Relaxed structures: Fm-3m Au(100) on P42/mnm ZnF2(110)

5 cells of Au(100) on 2 of ZnF2(110), with [031] along [001]; the film is strained by +1.9% and −3.6% in the plane and +1.5% along its normal. The learned potential PET-MAD placed the film on the substrate, for up to three pairs of terminations. DFT then relaxed up to 6 Å on each side of the interface, with the rest of the substrate held and the rest of the film rigid, and the same atoms of each slab alone.

The interface (Au30F48Zn24), relaxed in r2SCAN+rVV10:
102
Lattice="6.264 0 0 0 6.6227 0 0 0 44.8" pbc="T T F"
F 0.002 6.622 6.529
F 3.134 6.622 6.529
Zn 1.568 0.003 7.666
Zn 4.7 0.003 7.666
F 1.57 2.089 7.685
F 4.702 2.089 7.685
F 1.568 4.542 7.697
F 4.7 4.542 7.697
Zn 0.004 3.315 7.9
Zn 3.136 3.315 7.9
F 0 0.009 9.101
F 3.132 0.009 9.101
F 0.001 3.308 9.865
F 3.133 3.308 9.865
Zn 0.001 -0.001 11.097
Zn 3.133 -0.001 11.097
F 1.568 1.308 11.145
F 4.7 1.308 11.145
F 1.568 5.313 11.142
F 4.7 5.313 11.142
Zn 1.567 3.31 11.178
Zn 4.699 3.31 11.178
F 0 3.311 12.444
F 3.132 3.311 12.444
F 0 0 13.144
F 3.132 0 13.144
Zn 1.566 0 14.449
Zn 4.698 0 14.449
F 1.566 2.005 14.449
F 4.698 2.005 14.449
Zn 0 3.311 14.449
Zn 3.132 3.311 14.449
F 1.566 4.617 14.449
F 4.698 4.617 14.449
F 0 0 15.755
F 3.132 0 15.755
F 0 3.311 16.455
F 3.132 3.311 16.455
Zn 0 0 17.761
Zn 3.132 0 17.761
F 1.566 1.306 17.761
F 4.698 1.306 17.761
Zn 1.566 3.311 17.761
Zn 4.698 3.311 17.761
F 1.566 5.317 17.761
F 4.698 5.317 17.761
F 0 3.311 19.067
F 3.132 3.311 19.067
F 0 0 19.766
F 3.132 0 19.766
Zn 1.565 0.002 21.085
Zn 4.698 0.002 21.08
F 1.563 2.002 21.066
F 4.7 2.001 21.059
Zn 3.133 3.31 21.063
Zn 6.262 3.317 21.064
F 1.569 4.625 21.067
F 4.694 4.626 21.059
F 3.135 0.02 22.407
F 6.259 6.611 22.411
F 3.14 3.306 23.045
F 6.253 3.326 23.046
Zn 3.126 0.043 24.43
Zn 1.565 3.318 24.375
Zn 4.695 3.318 24.402
Zn 0.001 6.592 24.439
F 1.54 1.266 24.451
F 4.722 1.259 24.497
F 1.589 5.37 24.453
F 4.668 5.376 24.489
F 3.122 3.259 25.57
F 0.005 3.384 25.564
Au 1.571 0.058 27.613
Au 5.353 5.428 27.743
Au 4.055 1.312 27.759
Au 0.328 2.615 27.871
Au 2.819 4.133 27.861
Au 5.974 0.708 29.848
Au 2.221 2.043 29.826
Au 4.701 3.372 29.808
Au 0.919 4.7 29.824
Au 3.432 6.03 29.848
Au 1.569 0.058 31.912
Au 4.073 1.383 31.904
Au 0.315 2.71 31.91
Au 2.823 4.03 31.91
Au 5.329 5.357 31.904
Au 5.953 0.719 33.977
Au 2.194 2.043 33.977
Au 4.7 3.368 33.977
Au 0.942 4.693 33.977
Au 3.447 6.017 33.977
Au 1.563 0.047 36.078
Au 4.068 1.371 36.078
Au 0.31 2.696 36.078
Au 2.815 4.021 36.078
Au 5.321 5.345 36.078
Au 5.948 0.711 38.156
Au 2.19 2.036 38.156
Au 4.695 3.36 38.156
Au 0.937 4.685 38.156
Au 3.443 6.009 38.156

The strained slab of Fm-3m Au(100) alone (Au30), relaxed in r2SCAN+rVV10:
30
Lattice="6.264 0 0 0 6.6227 0 0 0 24" pbc="T T F"
Au 4.073 1.374 6.847
Au 0.311 2.704 6.845
Au 2.82 4.022 6.844
Au 5.322 5.35 6.843
Au 1.565 0.051 6.851
Au 5.951 0.718 8.898
Au 2.191 2.044 8.897
Au 4.697 3.367 8.897
Au 0.939 4.69 8.893
Au 3.445 6.016 8.896
Au 1.567 0.062 10.971
Au 4.072 1.386 10.971
Au 0.313 2.711 10.971
Au 2.819 4.037 10.971
Au 5.326 5.36 10.97
Au 5.952 0.728 13.045
Au 2.193 2.052 13.045
Au 4.699 3.377 13.045
Au 0.941 4.701 13.045
Au 3.446 6.026 13.045
Au 1.562 0.056 15.146
Au 4.067 1.38 15.146
Au 0.309 2.705 15.146
Au 2.814 4.029 15.146
Au 5.32 5.354 15.146
Au 5.947 0.72 17.223
Au 2.189 2.044 17.223
Au 4.695 3.369 17.223
Au 0.936 4.693 17.223
Au 3.442 6.018 17.223
